Relaxed structures from a DFT study of these cases:
- a single Au adatom on bare monoclinic HfO2(-111)
- a 2-atom Au cluster on bare monoclinic HfO2(-111)
- a 3-atom Au cluster on bare monoclinic HfO2(-111)
- a 4-atom Au cluster on bare monoclinic HfO2(-111)
- a 5-atom Au cluster on bare monoclinic HfO2(-111)
- a 6-atom Au cluster on bare monoclinic HfO2(-111)

They can include metastable forms and reference structures, such as a clean host or a free molecule. Learned potentials proposed many of the starting structures, and made any amorphous part.

A slab (Au5Hf36O72, net moment 1 μB), relaxed in r2SCAN+rVV10 with the first 36 atoms held:
113
Lattice="11.8704 0 0 -4.9449 11.0328 0 0 0 27.3" pbc="T T F"
O 7.924 3.174 2
O 2.319 6.852 2
O -3.286 10.529 2
O 10.59 0.416 2.448
O 4.985 4.093 2.448
O -0.62 7.771 2.448
O 4.385 0.5 2.553
O -1.22 4.177 2.553
O 5.045 7.855 2.553
O 8.164 0.628 2.949
Hf 9.442 2.306 2.904
O 2.559 4.306 2.949
Hf 3.837 5.984 2.904
O -3.046 7.983 2.949
Hf -1.768 9.662 2.904
O 1.771 1.988 3.136
O 8.036 5.665 3.136
O 2.431 9.343 3.136
Hf 3.79 2.556 3.16
Hf -1.815 6.234 3.16
Hf 4.451 9.911 3.16
Hf 6.25 0.095 3.445
Hf 0.579 0.316 3.425
Hf 0.645 3.772 3.445
Hf 6.844 3.994 3.425
Hf 6.91 7.45 3.445
Hf 1.239 7.671 3.425
O 5.826 2.098 3.943
O 0.221 5.776 3.943
O 6.486 9.454 3.943
O -0.571 2.208 4.154
O 5.695 5.886 4.154
O 0.09 9.564 4.154
O 8.513 3.06 4.492
O 2.908 6.738 4.492
O -2.697 10.416 4.492
O 3.743 2.908 5.125
O -1.872 6.588 5.143
O 4.406 10.262 5.117
O 6.633 0.184 5.491
O 1.031 3.865 5.496
O 7.312 7.529 5.507
O 0.226 0.26 5.742
O 6.502 3.953 5.727
O 0.885 7.627 5.736
Hf 5.483 2.025 6.028
Hf -0.139 5.717 6.047
Hf 6.168 9.371 6.042
O 4.203 0.439 6.186
O -1.396 4.106 6.163
O 4.876 7.781 6.162
Hf -0.281 2.247 6.274
Hf 5.981 5.928 6.27
Hf 0.367 9.613 6.283
Hf 8.544 3.543 6.487
Hf 2.934 7.219 6.478
Hf -2.683 10.876 6.508
O 9.66 1.673 6.606
O 4.039 5.36 6.572
O -1.553 9.036 6.591
Hf 8.376 0.085 6.711
Hf 2.767 3.776 6.723
Hf -2.823 7.453 6.795
O 1.773 1.844 7.022
O 2.419 9.197 7.035
O 8.026 5.514 7.074
O 7.226 1.933 7.263
O 1.616 5.61 7.272
O -3.968 9.269 7.301
O 4.526 2.905 7.626
O 5.101 10.164 7.6
O -1.104 6.532 7.687
O -0.201 2.842 8.267
O 6.004 6.418 8.279
O 0.458 10.186 8.274
O 8.855 3.567 8.599
O 3.243 7.264 8.593
O -2.365 10.986 8.649
O 8.057 0.025 8.81
O 2.435 3.699 8.809
O -3.204 7.366 8.882
O 0.134 0.165 9.191
Hf 1.463 1.772 9.249
Hf 7.624 2.011 9.312
Hf 7.723 5.453 9.287
Hf 1.995 5.686 9.323
Hf 2.114 9.137 9.255
Hf -3.584 9.401 9.447
O 0.903 7.489 9.539
Hf 4.498 3.283 9.584
O 6.515 3.826 9.596
Hf 5.13 10.605 9.553
Hf -1.12 6.913 9.708
Hf 5.032 7.193 9.827
O 6.333 8.865 9.8
O 5.736 1.517 9.856
Hf -1.185 3.466 9.86
O -1.531 8.951 9.86
Hf -0.535 10.895 9.872
O 0.144 5.134 9.95
O 9.498 1.62 10.203
O 3.333 1.763 10.249
O 3.874 5.318 10.201
O -2.337 5.279 10.293
O 3.92 9.036 10.287
O 0.31 2.466 10.801
O 6.552 6.262 10.79
O 1.116 10.04 10.767
Au 1.087 0.634 11.827
Au 7.824 7.56 11.936
Au 0.205 8.829 12.275
Au -2.474 9.639 12.392
Au -1.573 7.084 12.796

A slab (Au5Hf36O72, net moment 1 μB), relaxed in r2SCAN+rVV10 with the first 36 atoms held:
113
Lattice="11.8704 0 0 -4.9449 11.0328 0 0 0 27.3" pbc="T T F"
O 7.924 3.174 2
O 2.319 6.852 2
O -3.286 10.529 2
O 10.59 0.416 2.448
O 4.985 4.093 2.448
O -0.62 7.771 2.448
O 4.385 0.5 2.553
O -1.22 4.177 2.553
O 5.045 7.855 2.553
O 8.164 0.628 2.949
Hf 9.442 2.306 2.904
O 2.559 4.306 2.949
Hf 3.837 5.984 2.904
O -3.046 7.983 2.949
Hf -1.768 9.662 2.904
O 1.771 1.988 3.136
O 8.036 5.665 3.136
O 2.431 9.343 3.136
Hf 3.79 2.556 3.16
Hf -1.815 6.234 3.16
Hf 4.451 9.911 3.16
Hf 6.25 0.095 3.445
Hf 0.579 0.316 3.425
Hf 0.645 3.772 3.445
Hf 6.844 3.994 3.425
Hf 6.91 7.45 3.445
Hf 1.239 7.671 3.425
O 5.826 2.098 3.943
O 0.221 5.776 3.943
O 6.486 9.454 3.943
O -0.571 2.208 4.154
O 5.695 5.886 4.154
O 0.09 9.564 4.154
O 8.513 3.06 4.492
O 2.908 6.738 4.492
O -2.697 10.416 4.492
O 3.733 2.887 5.123
O -1.877 6.551 5.134
O 4.393 10.25 5.132
O 6.636 0.167 5.5
O 1.023 3.86 5.495
O 7.297 7.526 5.501
O 0.228 0.265 5.735
O 6.495 3.946 5.728
O 0.889 7.618 5.726
Hf 5.502 2.023 6.044
Hf -0.124 5.696 6.033
Hf 6.141 9.385 6.029
O 4.229 0.425 6.24
O -1.391 4.106 6.241
O 4.878 7.785 6.202
Hf -0.279 2.246 6.292
Hf 5.975 5.915 6.276
Hf 0.373 9.589 6.277
Hf 8.529 3.505 6.511
Hf 2.932 7.215 6.483
O -1.582 9.023 6.539
Hf -2.671 10.889 6.488
O 9.658 1.671 6.576
O 4.031 5.364 6.563
Hf 2.766 3.761 6.727
Hf -2.837 7.436 6.74
Hf 8.367 0.102 6.758
O 1.779 1.832 7.037
O 8.024 5.494 7.073
O 2.421 9.191 7.056
O 7.239 1.925 7.269
O 1.617 5.603 7.277
O -3.989 9.278 7.275
O 4.503 2.94 7.591
O -1.069 6.598 7.637
O 5.174 10.236 7.636
O -0.21 2.724 8.3
O 6.002 6.383 8.299
O 0.352 9.922 8.311
O 3.213 7.254 8.611
O -2.376 10.918 8.616
O 8.8 3.56 8.674
O 2.441 3.671 8.829
O -3.188 7.348 8.819
O 3.06 11.014 8.829
Hf 1.424 1.756 9.326
Hf 7.692 5.408 9.293
Hf 2.001 5.672 9.333
Hf 2.096 9.106 9.304
Hf -3.607 9.336 9.331
O 5.598 1.417 9.488
Hf 7.613 1.976 9.479
O 0.245 0.087 9.63
Hf 4.458 3.196 9.568
O 6.442 3.78 9.592
Hf -1.122 6.915 9.605
Hf 5.14 10.563 9.599
O 0.907 7.464 9.713
O 0.098 5.137 9.804
O 6.367 8.79 9.84
Hf -0.571 10.831 9.834
Hf -1.226 3.486 9.878
Hf 5.034 7.146 9.859
O 9.668 1.529 9.985
O 3.864 5.303 10.217
O -2.316 5.389 10.24
O -1.741 8.947 10.226
O 3.272 1.661 10.335
O 3.926 9.001 10.315
O 0.399 2.58 10.808
O 6.574 6.264 10.803
O 1.012 9.999 10.815
Au 7.057 0.579 11.795
Au 8.2 2.731 12.428
Au 7.541 5.401 12.478
Au -0.75 3.179 12.584
Au 9.447 4.547 13.979

A slab (Au5Hf36O72, net moment 1 μB), relaxed in r2SCAN+rVV10 with the first 36 atoms held:
113
Lattice="11.8704 0 0 -4.9449 11.0328 0 0 0 27.3" pbc="T T F"
O 7.924 3.174 2
O 2.319 6.852 2
O -3.286 10.529 2
O 10.59 0.416 2.448
O 4.985 4.093 2.448
O -0.62 7.771 2.448
O 4.385 0.5 2.553
O -1.22 4.177 2.553
O 5.045 7.855 2.553
O 8.164 0.628 2.949
Hf 9.442 2.306 2.904
O 2.559 4.306 2.949
Hf 3.837 5.984 2.904
O -3.046 7.983 2.949
Hf -1.768 9.662 2.904
O 1.771 1.988 3.136
O 8.036 5.665 3.136
O 2.431 9.343 3.136
Hf 3.79 2.556 3.16
Hf -1.815 6.234 3.16
Hf 4.451 9.911 3.16
Hf 6.25 0.095 3.445
Hf 0.579 0.316 3.425
Hf 0.645 3.772 3.445
Hf 6.844 3.994 3.425
Hf 6.91 7.45 3.445
Hf 1.239 7.671 3.425
O 5.826 2.098 3.943
O 0.221 5.776 3.943
O 6.486 9.454 3.943
O -0.571 2.208 4.154
O 5.695 5.886 4.154
O 0.09 9.564 4.154
O 8.513 3.06 4.492
O 2.908 6.738 4.492
O -2.697 10.416 4.492
O 3.723 2.901 5.136
O -1.874 6.551 5.13
O 4.403 10.267 5.123
O 6.636 0.176 5.496
O 1.042 3.856 5.507
O 7.295 7.522 5.496
O 0.244 0.286 5.744
O 6.492 3.948 5.733
O 0.884 7.609 5.737
Hf 5.489 2.029 6.039
Hf -0.109 5.689 6.041
Hf 6.144 9.381 6.02
O 4.222 0.419 6.208
O -1.398 4.109 6.198
O 4.876 7.789 6.192
Hf -0.272 2.266 6.294
Hf 5.967 5.922 6.291
Hf 0.366 9.589 6.261
Hf 8.531 3.523 6.507
Hf 2.925 7.202 6.483
O -1.585 9.014 6.525
Hf -2.67 10.898 6.497
O 9.669 1.683 6.597
O 4.031 5.358 6.558
Hf 8.372 0.11 6.727
Hf -2.838 7.433 6.722
Hf 2.788 3.766 6.797
O 2.43 9.203 7.024
O 1.774 1.859 7.122
O 8 5.506 7.082
O 7.245 1.929 7.268
O 1.611 5.591 7.314
O -4.007 9.267 7.266
O 4.49 2.865 7.607
O -1.107 6.554 7.638
O 5.174 10.234 7.621
O -0.21 2.843 8.297
O 5.939 6.376 8.331
O 0.359 9.924 8.285
O 3.24 7.279 8.575
O -2.343 10.821 8.567
O 8.814 3.567 8.659
O 8.027 0.004 8.804
O -3.208 7.36 8.815
O 2.603 3.787 8.994
Hf 2.114 9.111 9.242
Hf 7.651 5.423 9.294
Hf -3.611 9.346 9.312
Hf 1.386 1.821 9.376
Hf 7.649 1.979 9.42
Hf 1.953 5.767 9.433
O 5.661 1.292 9.508
O 6.434 3.74 9.502
O 0.257 0.137 9.559
Hf 4.533 2.944 9.645
Hf -1.17 6.919 9.598
O 0.844 7.52 9.565
Hf 5.153 10.611 9.57
Hf -0.597 10.712 9.841
Hf -1.205 3.515 9.909
O 0.074 5.206 9.923
Hf 5.009 7.272 9.901
O 6.366 8.87 9.895
O 9.66 1.557 10.02
O 3.241 1.476 10.302
O -2.36 5.403 10.271
O -1.761 8.926 10.259
O 3.923 9.1 10.296
O 0.337 2.635 10.795
O 3.462 6.107 10.768
O 6.579 6.333 10.796
O 1.026 9.903 10.796
Au 7.118 0.359 11.893
Au 4.174 4.46 11.916
Au 7.073 4.785 12.238
Au 8.43 2.568 12.347
Au 5.611 2.47 12.549

A slab (Au5Hf36O72, net moment 1 μB), relaxed in PBEsol with the first 36 atoms held:
113
Lattice="11.8704 0 0 -4.9449 11.0328 0 0 0 27.3" pbc="T T F"
O 7.924 3.174 2
O 2.319 6.852 2
O -3.286 10.529 2
O 10.59 0.416 2.448
O 4.985 4.093 2.448
O -0.62 7.771 2.448
O 4.385 0.5 2.553
O -1.22 4.177 2.553
O 5.045 7.855 2.553
O 8.164 0.628 2.949
Hf 9.442 2.306 2.904
O 2.559 4.306 2.949
Hf 3.837 5.984 2.904
O -3.046 7.983 2.949
Hf -1.768 9.662 2.904
O 1.771 1.988 3.136
O 8.036 5.665 3.136
O 2.431 9.343 3.136
Hf 3.79 2.556 3.16
Hf -1.815 6.234 3.16
Hf 4.451 9.911 3.16
Hf 6.25 0.095 3.445
Hf 0.579 0.316 3.425
Hf 0.645 3.772 3.445
Hf 6.844 3.994 3.425
Hf 6.91 7.45 3.445
Hf 1.239 7.671 3.425
O 5.826 2.098 3.943
O 0.221 5.776 3.943
O 6.486 9.454 3.943
O -0.571 2.208 4.154
O 5.695 5.886 4.154
O 0.09 9.564 4.154
O 8.513 3.06 4.492
O 2.908 6.738 4.492
O -2.697 10.416 4.492
O 3.741 2.894 5.123
O -1.87 6.569 5.125
O 4.39 10.252 5.139
O 6.644 0.173 5.503
O 1.025 3.861 5.492
O 7.29 7.54 5.497
O 0.223 0.267 5.734
O 6.494 3.938 5.735
O 0.894 7.62 5.724
Hf 5.498 2.013 6.032
Hf -0.125 5.694 6.022
Hf 6.128 9.39 6.041
O 4.216 0.423 6.19
O -1.399 4.109 6.201
O 4.868 7.78 6.185
Hf -0.281 2.254 6.291
Hf 5.979 5.921 6.267
Hf 0.373 9.601 6.264
Hf 8.531 3.516 6.504
Hf 2.933 7.201 6.483
Hf -2.681 10.897 6.492
O 9.651 1.678 6.579
O 4.046 5.348 6.583
O -1.571 9.034 6.555
Hf 2.765 3.749 6.729
Hf -2.837 7.457 6.724
Hf 8.389 0.097 6.779
O 1.764 1.839 7.031
O 8.028 5.515 7.03
O 2.414 9.183 7.06
O 7.233 1.913 7.288
O 1.618 5.593 7.269
O -3.993 9.286 7.272
O 4.474 2.85 7.606
O -1.084 6.583 7.617
O 5.162 10.222 7.676
O -0.222 2.775 8.284
O 6.04 6.455 8.28
O 0.38 10.041 8.287
O 8.811 3.612 8.645
O 3.24 7.239 8.599
O -2.372 10.914 8.609
O 2.443 3.682 8.826
O -3.182 7.37 8.799
O 3.061 11.024 8.854
Hf 7.729 5.428 9.234
Hf 2.106 9.096 9.243
Hf 1.394 1.784 9.332
Hf 2.015 5.673 9.318
Hf -3.614 9.354 9.326
Hf 7.617 2.018 9.408
O 6.415 3.814 9.392
O 0.224 0.101 9.613
Hf 4.454 3.207 9.571
Hf -1.116 6.946 9.575
O 0.904 7.483 9.593
O 5.659 1.45 9.748
Hf 5.128 10.584 9.695
Hf -0.571 10.841 9.839
O 9.62 1.599 9.949
Hf -1.177 3.506 9.928
O 0.124 5.19 9.868
Hf 5.079 7.122 9.866
O 6.379 8.8 9.916
O 3.887 5.29 10.21
O -2.294 5.44 10.23
O -1.737 8.965 10.215
O 3.263 1.657 10.302
O 3.92 8.934 10.29
O 0.38 2.613 10.776
O 6.625 6.217 10.818
O 0.976 9.909 10.798
Au 2.656 10.592 11.892
Au 7.485 4.662 12.036
Au 7.421 2.099 12.34
Au 9.816 0.586 12.672
Au 9.743 3.349 12.692

A slab (Au5Hf36O72, net moment 1 μB), relaxed in rev-vdW-DF2 with the first 36 atoms held:
113
Lattice="11.8704 0 0 -4.9449 11.0328 0 0 0 27.3" pbc="T T F"
O 7.924 3.174 2
O 2.319 6.852 2
O -3.286 10.529 2
O 10.59 0.416 2.448
O 4.985 4.093 2.448
O -0.62 7.771 2.448
O 4.385 0.5 2.553
O -1.22 4.177 2.553
O 5.045 7.855 2.553
O 8.164 0.628 2.949
Hf 9.442 2.306 2.904
O 2.559 4.306 2.949
Hf 3.837 5.984 2.904
O -3.046 7.983 2.949
Hf -1.768 9.662 2.904
O 1.771 1.988 3.136
O 8.036 5.665 3.136
O 2.431 9.343 3.136
Hf 3.79 2.556 3.16
Hf -1.815 6.234 3.16
Hf 4.451 9.911 3.16
Hf 6.25 0.095 3.445
Hf 0.579 0.316 3.425
Hf 0.645 3.772 3.445
Hf 6.844 3.994 3.425
Hf 6.91 7.45 3.445
Hf 1.239 7.671 3.425
O 5.826 2.098 3.943
O 0.221 5.776 3.943
O 6.486 9.454 3.943
O -0.571 2.208 4.154
O 5.695 5.886 4.154
O 0.09 9.564 4.154
O 8.513 3.06 4.492
O 2.908 6.738 4.492
O -2.697 10.416 4.492
O 3.738 2.897 5.137
O -1.873 6.57 5.14
O 4.387 10.258 5.155
O 6.65 0.176 5.519
O 1.032 3.862 5.506
O 7.296 7.542 5.51
O 0.89 7.618 5.744
O 0.219 0.265 5.755
O 6.491 3.936 5.757
Hf -0.125 5.697 6.044
Hf 5.498 2.016 6.054
Hf 6.128 9.393 6.063
O 4.214 0.423 6.209
O -1.401 4.108 6.22
O 4.865 7.779 6.201
Hf -0.281 2.255 6.318
Hf 5.98 5.923 6.291
Hf 0.372 9.602 6.288
Hf 8.528 3.511 6.527
Hf 2.93 7.196 6.503
Hf -2.684 10.891 6.513
O 9.65 1.672 6.609
O 4.045 5.342 6.605
O -1.572 9.028 6.575
Hf 8.385 0.088 6.81
Hf 2.765 3.74 6.759
Hf -2.839 7.447 6.753
O 1.764 1.835 7.059
O 8.027 5.512 7.062
O 2.413 9.18 7.089
O 7.226 1.909 7.33
O 1.61 5.586 7.309
O -4.001 9.28 7.311
O 4.48 2.843 7.652
O -1.078 6.576 7.661
O 5.165 10.214 7.719
O -0.231 2.766 8.329
O 6.029 6.444 8.321
O 0.37 10.03 8.329
O 3.24 7.232 8.631
O -2.368 10.911 8.645
O 8.813 3.61 8.686
O -3.182 7.366 8.843
O 2.444 3.675 8.872
O 3.057 11.018 8.909
Hf 7.725 5.428 9.289
Hf 2.1 9.092 9.293
Hf 1.393 1.782 9.388
Hf 2.01 5.667 9.373
Hf -3.619 9.35 9.379
Hf 7.612 2.014 9.463
O 6.414 3.814 9.463
Hf 4.451 3.199 9.632
Hf -1.121 6.939 9.635
O 0.217 0.101 9.655
O 0.9 7.478 9.651
O 5.658 1.439 9.799
Hf 5.123 10.579 9.753
O 0.121 5.179 9.931
Hf 5.068 7.118 9.923
Hf -0.579 10.83 9.902
O 9.61 1.596 10.028
Hf -1.185 3.498 9.993
O 6.374 8.797 9.971
O 3.88 5.287 10.287
O -2.304 5.434 10.304
O -1.748 8.961 10.291
O 3.256 1.647 10.383
O 3.91 8.924 10.354
O 0.383 2.61 10.844
O 6.627 6.225 10.875
O 0.977 9.9 10.86
Au 2.66 10.557 12.033
Au 7.494 4.688 12.161
Au 7.418 2.097 12.433
Au 9.874 0.523 12.788
Au 9.786 3.349 12.806

A slab (Au5Hf36O72, net moment 1 μB), relaxed in PBEsol with the first 36 atoms held:
113
Lattice="11.8704 0 0 -4.9449 11.0328 0 0 0 27.3" pbc="T T F"
O 7.924 3.174 2
O 2.319 6.852 2
O -3.286 10.529 2
O 10.59 0.416 2.448
O 4.985 4.093 2.448
O -0.62 7.771 2.448
O 4.385 0.5 2.553
O -1.22 4.177 2.553
O 5.045 7.855 2.553
O 8.164 0.628 2.949
Hf 9.442 2.306 2.904
O 2.559 4.306 2.949
Hf 3.837 5.984 2.904
O -3.046 7.983 2.949
Hf -1.768 9.662 2.904
O 1.771 1.988 3.136
O 8.036 5.665 3.136
O 2.431 9.343 3.136
Hf 3.79 2.556 3.16
Hf -1.815 6.234 3.16
Hf 4.451 9.911 3.16
Hf 6.25 0.095 3.445
Hf 0.579 0.316 3.425
Hf 0.645 3.772 3.445
Hf 6.844 3.994 3.425
Hf 6.91 7.45 3.445
Hf 1.239 7.671 3.425
O 5.826 2.098 3.943
O 0.221 5.776 3.943
O 6.486 9.454 3.943
O -0.571 2.208 4.154
O 5.695 5.886 4.154
O 0.09 9.564 4.154
O 8.513 3.06 4.492
O 2.908 6.738 4.492
O -2.697 10.416 4.492
O 3.732 2.886 5.122
O -1.878 6.549 5.133
O 4.391 10.246 5.131
O 6.634 0.167 5.499
O 1.021 3.86 5.493
O 7.295 7.526 5.5
O 0.23 0.265 5.731
O 6.496 3.945 5.724
O 0.891 7.618 5.723
Hf 5.499 2.018 6.036
Hf -0.128 5.691 6.026
Hf 6.138 9.38 6.022
O 4.225 0.423 6.232
O -1.395 4.104 6.239
O 4.875 7.782 6.2
Hf -0.278 2.248 6.291
Hf 5.977 5.917 6.274
Hf 0.375 9.591 6.275
Hf 8.523 3.502 6.51
Hf 2.928 7.213 6.482
O -1.581 9.025 6.544
Hf -2.677 10.887 6.488
O 9.658 1.672 6.573
O 4.032 5.365 6.566
Hf 2.765 3.764 6.729
Hf -2.837 7.438 6.742
Hf 8.367 0.105 6.759
O 1.773 1.833 7.039
O 8.018 5.493 7.075
O 2.415 9.19 7.057
O 7.237 1.922 7.266
O 1.617 5.602 7.272
O -3.988 9.276 7.272
O 4.499 2.935 7.584
O -1.07 6.599 7.628
O 5.173 10.236 7.627
O -0.21 2.73 8.3
O 6.005 6.392 8.299
O 0.353 9.936 8.309
O 3.211 7.257 8.609
O -2.381 10.921 8.616
O 8.797 3.559 8.672
O 2.437 3.671 8.826
O -3.189 7.346 8.817
O 3.062 11.013 8.823
Hf 1.419 1.753 9.323
Hf 7.691 5.403 9.292
Hf 2.002 5.675 9.326
Hf 2.097 9.105 9.298
Hf -3.605 9.337 9.325
O 5.597 1.421 9.494
Hf 7.614 1.976 9.478
O 0.242 0.084 9.627
Hf 4.453 3.195 9.557
O 6.437 3.777 9.58
Hf -1.123 6.914 9.594
Hf 5.139 10.559 9.59
O 0.905 7.467 9.703
O 0.101 5.14 9.811
O 6.37 8.79 9.85
Hf -0.571 10.832 9.833
Hf -1.228 3.486 9.877
Hf 5.036 7.144 9.857
O 9.669 1.527 9.975
O 3.863 5.303 10.206
O -2.312 5.389 10.227
O -1.74 8.946 10.214
O 3.27 1.663 10.325
O 3.929 8.998 10.303
O 0.392 2.573 10.813
O 6.567 6.254 10.811
O 1.009 9.991 10.816
Au 7.047 0.556 11.773
Au 8.205 2.695 12.412
Au 7.531 5.337 12.444
Au -0.775 3.133 12.569
Au 9.424 4.495 13.968

A slab (Au5Hf36O72, net moment 1 μB), relaxed in rev-vdW-DF2 with the first 36 atoms held:
113
Lattice="11.8704 0 0 -4.9449 11.0328 0 0 0 27.3" pbc="T T F"
O 7.924 3.174 2
O 2.319 6.852 2
O -3.286 10.529 2
O 10.59 0.416 2.448
O 4.985 4.093 2.448
O -0.62 7.771 2.448
O 4.385 0.5 2.553
O -1.22 4.177 2.553
O 5.045 7.855 2.553
O 8.164 0.628 2.949
Hf 9.442 2.306 2.904
O 2.559 4.306 2.949
Hf 3.837 5.984 2.904
O -3.046 7.983 2.949
Hf -1.768 9.662 2.904
O 1.771 1.988 3.136
O 8.036 5.665 3.136
O 2.431 9.343 3.136
Hf 3.79 2.556 3.16
Hf -1.815 6.234 3.16
Hf 4.451 9.911 3.16
Hf 6.25 0.095 3.445
Hf 0.579 0.316 3.425
Hf 0.645 3.772 3.445
Hf 6.844 3.994 3.425
Hf 6.91 7.45 3.445
Hf 1.239 7.671 3.425
O 5.826 2.098 3.943
O 0.221 5.776 3.943
O 6.486 9.454 3.943
O -0.571 2.208 4.154
O 5.695 5.886 4.154
O 0.09 9.564 4.154
O 8.513 3.06 4.492
O 2.908 6.738 4.492
O -2.697 10.416 4.492
O 3.728 2.886 5.137
O -1.882 6.548 5.148
O 4.387 10.249 5.147
O 6.639 0.17 5.513
O 1.026 3.862 5.507
O 7.3 7.527 5.514
O 6.494 3.942 5.745
O 0.886 7.614 5.743
O 0.226 0.262 5.753
Hf -0.127 5.694 6.048
Hf 6.137 9.383 6.044
Hf 5.499 2.021 6.058
O 4.873 7.781 6.222
O 4.224 0.422 6.258
Hf -0.278 2.248 6.316
O -1.397 4.103 6.262
Hf 5.977 5.917 6.298
Hf 0.374 9.591 6.299
Hf 8.521 3.496 6.533
Hf 2.924 7.207 6.503
Hf -2.68 10.88 6.508
O 9.655 1.665 6.597
O 4.03 5.359 6.581
O -1.584 9.018 6.558
Hf 8.364 0.095 6.791
Hf 2.765 3.754 6.757
Hf -2.839 7.428 6.771
O 1.774 1.829 7.066
O 8.018 5.489 7.105
O 2.415 9.187 7.086
O 7.23 1.917 7.309
O 1.609 5.594 7.313
O -3.997 9.269 7.312
O 4.507 2.933 7.627
O -1.067 6.59 7.674
O 5.175 10.226 7.673
O -0.223 2.714 8.345
O 5.989 6.373 8.341
O 0.34 9.913 8.352
O 3.212 7.25 8.645
O 8.798 3.553 8.714
O -2.377 10.914 8.65
O 2.438 3.661 8.871
O -3.191 7.337 8.863
O 3.058 11.005 8.875
Hf 7.686 5.4 9.345
Hf 1.418 1.749 9.376
Hf 1.997 5.665 9.381
Hf 2.09 9.098 9.354
Hf -3.611 9.329 9.379
O 5.594 1.405 9.542
Hf 7.609 1.968 9.539
Hf 4.451 3.185 9.618
Hf 5.134 10.551 9.649
O 0.238 0.08 9.688
O 6.437 3.771 9.663
Hf -1.13 6.904 9.656
O 0.901 7.457 9.77
Hf -1.234 3.473 9.947
O 0.094 5.126 9.862
Hf 5.025 7.134 9.919
O 6.363 8.779 9.899
Hf -0.58 10.818 9.894
O 9.661 1.519 10.063
O 3.854 5.295 10.284
O -2.325 5.378 10.31
O -1.752 8.939 10.293
O 3.266 1.65 10.403
O 3.918 8.989 10.381
O 0.405 2.573 10.872
O 6.574 6.256 10.867
O 1.008 9.983 10.878
Au 7.047 0.569 11.884
Au 8.197 2.741 12.52
Au 7.532 5.423 12.584
Au -0.736 3.188 12.675
Au 9.454 4.562 14.11

A slab (Au6Hf36O72), relaxed in r2SCAN+rVV10 with the first 36 atoms held:
114
Lattice="11.8704 0 0 -4.9449 11.0328 0 0 0 27.3" pbc="T T F"
O 7.924 3.174 2
O 2.319 6.852 2
O -3.286 10.529 2
O 10.59 0.416 2.448
O 4.985 4.093 2.448
O -0.62 7.771 2.448
O 4.385 0.5 2.553
O -1.22 4.177 2.553
O 5.045 7.855 2.553
O 8.164 0.628 2.949
Hf 9.442 2.306 2.904
O 2.559 4.306 2.949
Hf 3.837 5.984 2.904
O -3.046 7.983 2.949
Hf -1.768 9.662 2.904
O 1.771 1.988 3.136
O 8.036 5.665 3.136
O 2.431 9.343 3.136
Hf 3.79 2.556 3.16
Hf -1.815 6.234 3.16
Hf 4.451 9.911 3.16
Hf 6.25 0.095 3.445
Hf 0.579 0.316 3.425
Hf 0.645 3.772 3.445
Hf 6.844 3.994 3.425
Hf 6.91 7.45 3.445
Hf 1.239 7.671 3.425
O 5.826 2.098 3.943
O 0.221 5.776 3.943
O 6.486 9.454 3.943
O -0.571 2.208 4.154
O 5.695 5.886 4.154
O 0.09 9.564 4.154
O 8.513 3.06 4.492
O 2.908 6.738 4.492
O -2.697 10.416 4.492
O 3.733 2.9 5.137
O -1.871 6.566 5.127
O 4.396 10.238 5.127
O 6.631 0.182 5.497
O 1.036 3.846 5.508
O 7.297 7.538 5.495
O 0.235 0.262 5.73
O 6.489 3.946 5.736
O 0.888 7.618 5.738
Hf 5.473 2.036 6.044
Hf -0.117 5.704 6.048
Hf 6.149 9.376 6.029
O 4.212 0.428 6.188
O -1.382 4.103 6.226
O 4.875 7.788 6.208
Hf -0.289 2.238 6.27
Hf 5.986 5.929 6.294
Hf 0.367 9.597 6.269
O 9.627 1.677 6.533
Hf 8.531 3.542 6.491
Hf 2.938 7.198 6.497
Hf -2.669 10.881 6.487
O 4.05 5.349 6.582
O -1.568 9.033 6.573
Hf 8.373 0.098 6.719
Hf -2.833 7.424 6.747
Hf 2.783 3.758 6.768
O 8.027 5.518 7.042
O 2.42 9.192 7.032
O 1.766 1.829 7.063
O 7.211 1.931 7.273
O 1.644 5.591 7.274
O -3.99 9.268 7.287
O -1.118 6.575 7.616
O 5.195 10.277 7.622
O 4.506 2.864 7.677
O -0.309 2.583 8.296
O 6.03 6.438 8.297
O 0.416 10.114 8.289
O 8.824 3.551 8.608
O 3.205 7.275 8.636
O -2.375 10.912 8.607
O 8.021 0.019 8.792
O 2.403 3.658 8.862
O -3.158 7.354 8.857
Hf 2.108 9.108 9.232
Hf 1.443 1.735 9.275
Hf 7.581 1.992 9.331
Hf -3.598 9.349 9.341
Hf 7.65 5.463 9.35
Hf 1.987 5.685 9.357
O 0.833 7.472 9.426
O 0.021 5.08 9.524
O 6.476 3.78 9.615
Hf -1.149 6.874 9.632
Hf 5.147 10.625 9.581
O 0.251 0.117 9.667
Hf 4.454 3.226 9.693
Hf -1.255 3.474 9.818
O 5.708 1.442 9.922
Hf 5.075 7.171 9.932
O 6.37 8.855 9.865
Hf -0.541 10.8 9.88
O 3.964 5.285 10.026
O 9.452 1.604 10.228
O -1.728 8.985 10.239
O 3.947 9.118 10.204
O 3.252 1.597 10.3
O -2.349 5.312 10.328
O 0.308 2.585 10.792
O 6.624 6.286 10.79
O 1.02 9.876 10.818
Au 1.35 4.005 11.974
Au 1.821 8.309 12.152
Au 0.024 6.338 12.359
Au 3.916 3.538 12.64
Au 2.853 5.961 12.74
Au 4.455 7.996 12.788
